Relaxed structures from a DFT study of SiMe3Cl adsorbed on Si(111), with one H on each top Si atom

They can include metastable forms and reference structures, such as a clean host or a free molecule. Learned potentials proposed many of the starting structures, and made any amorphous part.

A slab (C3ClH27Si55), relaxed in r2SCAN+rVV10 with the first 27 atoms held:
86
Lattice="11.531 0 0 -5.7655 9.9862 0 0 0 31" pbc="T T F"
H 1.922 1.11 5
H 5.766 1.11 5
H 9.609 1.11 5
H 0 4.438 5
H 3.844 4.438 5
H 7.687 4.438 5
H -1.922 7.767 5
H 1.922 7.767 5
H 5.766 7.767 5
Si 1.922 1.11 6.496
Si 5.766 1.11 6.496
Si 9.609 1.11 6.496
Si 0 4.438 6.496
Si 3.844 4.438 6.496
Si 7.687 4.438 6.496
Si -1.922 7.767 6.496
Si 1.922 7.767 6.496
Si 5.766 7.767 6.496
Si 0 0 7.28
Si 3.844 0 7.28
Si 7.687 0 7.28
Si -1.922 3.329 7.28
Si 1.922 3.329 7.28
Si 5.766 3.329 7.28
Si -3.844 6.657 7.28
Si 0 6.657 7.28
Si 3.844 6.657 7.28
Si 0.001 0 9.629
Si 3.843 0 9.629
Si 7.689 0 9.629
Si -1.921 3.328 9.629
Si 1.922 3.328 9.629
Si 5.766 3.33 9.631
Si 0.001 6.657 9.625
Si 3.846 6.657 9.63
Si 7.686 6.657 9.63
Si 0.001 2.218 10.417
Si 3.845 2.219 10.418
Si 7.688 2.219 10.418
Si -1.92 5.548 10.411
Si 1.922 5.548 10.411
Si 5.767 5.548 10.424
Si -3.843 8.876 10.417
Si 0.001 8.875 10.41
Si 3.845 8.876 10.417
Si 0.002 2.218 12.769
Si 3.843 2.22 12.77
Si 7.691 2.22 12.77
Si -1.918 5.548 12.759
Si 1.922 5.548 12.76
Si 5.767 5.548 12.778
Si -3.844 8.875 12.769
Si 0.002 8.87 12.759
Si 3.847 8.875 12.769
Si 1.923 1.107 13.532
Si 5.767 1.102 13.518
Si 9.612 1.107 13.532
Si 0.002 4.439 13.526
Si 3.84 4.441 13.529
Si 7.695 4.441 13.528
Si -1.92 7.765 13.527
Si 1.924 7.765 13.527
Si 5.767 7.767 13.539
H 1.924 1.108 15.028
H 5.767 1.075 15.013
H 9.613 1.107 15.028
H 0.002 4.442 15.023
H 3.817 4.451 15.022
H 7.72 4.454 15.02
H -1.914 7.763 15.023
H 1.919 7.764 15.023
H 5.767 7.777 15.034
H 4.218 2.429 16.39
H 7.341 2.425 16.358
Cl 5.779 5.265 17.294
C 7.336 2.489 17.447
C 4.255 2.475 17.48
H 7.402 1.47 17.84
H 3.36 2.999 17.824
H 8.233 3.03 17.756
H 4.216 1.45 17.86
Si 5.798 3.327 18.069
C 5.819 3.485 19.922
H 4.938 4.02 20.281
H 6.704 4.027 20.26
H 5.828 2.497 20.389

A slab (C3ClH27Si55), relaxed in r2SCAN+rVV10 with the first 27 atoms held:
86
Lattice="11.531 0 0 -5.7655 9.9862 0 0 0 31" pbc="T T F"
H 1.922 1.11 5
H 5.766 1.11 5
H 9.609 1.11 5
H 0 4.438 5
H 3.844 4.438 5
H 7.687 4.438 5
H -1.922 7.767 5
H 1.922 7.767 5
H 5.766 7.767 5
Si 1.922 1.11 6.496
Si 5.766 1.11 6.496
Si 9.609 1.11 6.496
Si 0 4.438 6.496
Si 3.844 4.438 6.496
Si 7.687 4.438 6.496
Si -1.922 7.767 6.496
Si 1.922 7.767 6.496
Si 5.766 7.767 6.496
Si 0 0 7.28
Si 3.844 0 7.28
Si 7.687 0 7.28
Si -1.922 3.329 7.28
Si 1.922 3.329 7.28
Si 5.766 3.329 7.28
Si -3.844 6.657 7.28
Si 0 6.657 7.28
Si 3.844 6.657 7.28
Si 0.001 0 9.628
Si 3.843 0 9.627
Si 7.688 0.001 9.629
Si -1.921 3.328 9.629
Si 1.922 3.33 9.631
Si 5.766 3.328 9.629
Si -3.843 6.658 9.627
Si 0.002 6.656 9.63
Si 3.842 6.656 9.63
Si 0.001 2.218 10.415
Si 3.844 2.218 10.415
Si 7.688 2.219 10.417
Si -1.922 5.548 10.413
Si 1.923 5.547 10.428
Si 5.767 5.548 10.413
Si -3.843 8.876 10.416
Si -0.001 8.877 10.412
Si 3.846 8.877 10.412
Si 0.002 2.217 12.766
Si 3.843 2.216 12.766
Si 7.688 2.219 12.769
Si -1.921 5.547 12.762
Si 1.923 5.545 12.786
Si 5.767 5.547 12.762
Si -3.843 8.878 12.768
Si -0.003 8.879 12.761
Si 3.848 8.879 12.761
Si 1.923 1.109 13.535
Si 5.766 1.109 13.529
Si 9.612 1.109 13.529
Si -0.006 4.433 13.53
Si 3.853 4.433 13.53
Si 7.689 4.439 13.527
Si -1.921 7.765 13.528
Si 1.923 7.776 13.518
Si 5.767 7.765 13.527
H 1.923 1.105 15.03
H 5.765 1.104 15.025
H 9.613 1.105 15.025
H -0.034 4.417 15.022
H 3.88 4.415 15.022
H 7.689 4.442 15.024
H -1.918 7.765 15.024
H 1.922 7.815 15.012
H 5.764 7.765 15.024
H 3.487 6.452 16.335
H 0.357 6.449 16.354
Cl 1.925 3.641 17.32
C 0.389 6.427 17.444
C 3.472 6.424 17.425
H -0.505 5.909 17.795
H 4.369 5.9 17.761
H 0.345 7.46 17.8
H 3.524 7.455 17.786
Si 1.933 5.593 18.057
C 1.945 5.474 19.913
H 1.064 4.944 20.279
H 2.83 4.942 20.266
H 1.95 6.472 20.358

A slab (C3ClH27Si55), relaxed in r2SCAN+rVV10 with the first 27 atoms held:
86
Lattice="11.531 0 0 -5.7655 9.9862 0 0 0 31" pbc="T T F"
H 1.922 1.11 5
H 5.766 1.11 5
H 9.609 1.11 5
H 0 4.438 5
H 3.844 4.438 5
H 7.687 4.438 5
H -1.922 7.767 5
H 1.922 7.767 5
H 5.766 7.767 5
Si 1.922 1.11 6.496
Si 5.766 1.11 6.496
Si 9.609 1.11 6.496
Si 0 4.438 6.496
Si 3.844 4.438 6.496
Si 7.687 4.438 6.496
Si -1.922 7.767 6.496
Si 1.922 7.767 6.496
Si 5.766 7.767 6.496
Si 0 0 7.28
Si 3.844 0 7.28
Si 7.687 0 7.28
Si -1.922 3.329 7.28
Si 1.922 3.329 7.28
Si 5.766 3.329 7.28
Si -3.844 6.657 7.28
Si 0 6.657 7.28
Si 3.844 6.657 7.28
Si -0.001 -0.001 9.628
Si 3.844 -0.001 9.629
Si 7.688 -0.001 9.628
Si -1.921 3.329 9.631
Si 1.922 3.327 9.629
Si 5.766 3.327 9.629
Si -3.842 6.655 9.63
Si -0.001 6.655 9.63
Si 3.844 6.657 9.627
Si 0 2.217 10.417
Si 3.845 2.218 10.417
Si 7.689 2.217 10.416
Si -1.921 5.547 10.427
Si 1.923 5.547 10.412
Si 5.765 5.547 10.412
Si -3.844 8.876 10.414
Si 0.002 8.875 10.414
Si 3.844 8.875 10.416
Si 0 2.216 12.768
Si 3.845 2.217 12.768
Si 7.69 2.215 12.767
Si -1.921 5.543 12.784
Si 1.923 5.546 12.762
Si 5.766 5.546 12.761
Si -3.846 8.877 12.764
Si 0.004 8.877 12.764
Si 3.845 8.876 12.768
Si 1.923 1.108 13.53
Si 5.768 1.108 13.53
Si 9.611 1.107 13.535
Si 0.009 4.433 13.531
Si 3.845 4.438 13.527
Si 7.681 4.432 13.529
Si -1.921 7.771 13.523
Si 1.924 7.763 13.528
Si 5.766 7.764 13.528
H 1.923 1.105 15.026
H 5.769 1.105 15.026
H 9.61 1.098 15.03
H 0.037 4.422 15.023
H 3.846 4.442 15.023
H 7.652 4.419 15.021
H -1.92 7.801 15.019
H 1.921 7.761 15.025
H 5.769 7.762 15.024
H -3.497 6.413 16.42
H -0.4 6.406 16.452
Cl -1.949 3.533 17.275
C -3.502 6.308 17.507
C -0.424 6.317 17.54
H 7.13 5.755 17.786
H 0.472 5.776 17.852
H -3.571 7.31 17.939
H -0.377 7.325 17.96
Si -1.967 5.448 18.106
C -1.988 5.231 19.952
H -1.108 4.682 20.293
H 8.657 4.679 20.272
H -1.995 6.202 20.452

A slab (C3ClH27Si55), relaxed in r2SCAN+rVV10 with the first 27 atoms held:
86
Lattice="11.531 0 0 -5.7655 9.9862 0 0 0 31" pbc="T T F"
H 1.922 1.11 5
H 5.766 1.11 5
H 9.609 1.11 5
H 0 4.438 5
H 3.844 4.438 5
H 7.687 4.438 5
H -1.922 7.767 5
H 1.922 7.767 5
H 5.766 7.767 5
Si 1.922 1.11 6.496
Si 5.766 1.11 6.496
Si 9.609 1.11 6.496
Si 0 4.438 6.496
Si 3.844 4.438 6.496
Si 7.687 4.438 6.496
Si -1.922 7.767 6.496
Si 1.922 7.767 6.496
Si 5.766 7.767 6.496
Si 0 0 7.28
Si 3.844 0 7.28
Si 7.687 0 7.28
Si -1.922 3.329 7.28
Si 1.922 3.329 7.28
Si 5.766 3.329 7.28
Si -3.844 6.657 7.28
Si 0 6.657 7.28
Si 3.844 6.657 7.28
Si 0 -0.001 9.629
Si 7.688 0 9.629
Si -1.922 3.329 9.629
Si 1.922 3.328 9.629
Si 5.766 3.33 9.63
Si -3.843 6.657 9.629
Si -0.001 6.658 9.628
Si 3.845 6.657 9.63
Si -1.921 9.984 9.628
Si 0 2.218 10.415
Si 3.845 2.216 10.412
Si 7.688 2.219 10.417
Si -1.921 5.548 10.417
Si 1.921 5.549 10.412
Si 5.768 5.549 10.419
Si -3.843 8.876 10.417
Si 0.001 8.876 10.417
Si 3.844 8.876 10.417
Si 0 2.218 12.767
Si 3.845 2.215 12.762
Si 7.689 2.22 12.768
Si -1.923 5.547 12.768
Si 1.92 5.549 12.762
Si 5.771 5.55 12.771
Si -3.844 8.874 12.768
Si 0.001 8.876 12.769
Si 3.847 8.875 12.768
Si 1.923 1.108 13.527
Si 5.768 1.109 13.529
Si 9.61 1.108 13.529
Si 0.001 4.437 13.527
Si 3.845 4.437 13.508
Si 7.69 4.436 13.537
Si -1.92 7.766 13.531
Si 1.925 7.766 13.53
Si 5.767 7.767 13.537
H 1.922 1.11 15.024
H 5.767 1.11 15.026
H 9.612 1.109 15.025
H 0.001 4.435 15.024
H 3.843 4.436 14.998
H 7.696 4.433 15.032
H -1.92 7.766 15.027
H 1.925 7.764 15.026
H 5.768 7.775 15.032
H 3.783 2.578 16.485
H 2.184 5.276 16.488
Cl 5.441 5.388 17.35
C 3.842 2.64 17.573
C 2.263 5.291 17.576
H 4.765 2.15 17.888
H 2.269 6.334 17.898
H 3.001 2.075 17.987
H 1.367 4.815 17.984
Si 3.789 4.403 18.16
C 3.957 4.502 20.01
H 4.877 4.022 20.347
H 3.975 5.54 20.347
H 3.116 4.002 20.497
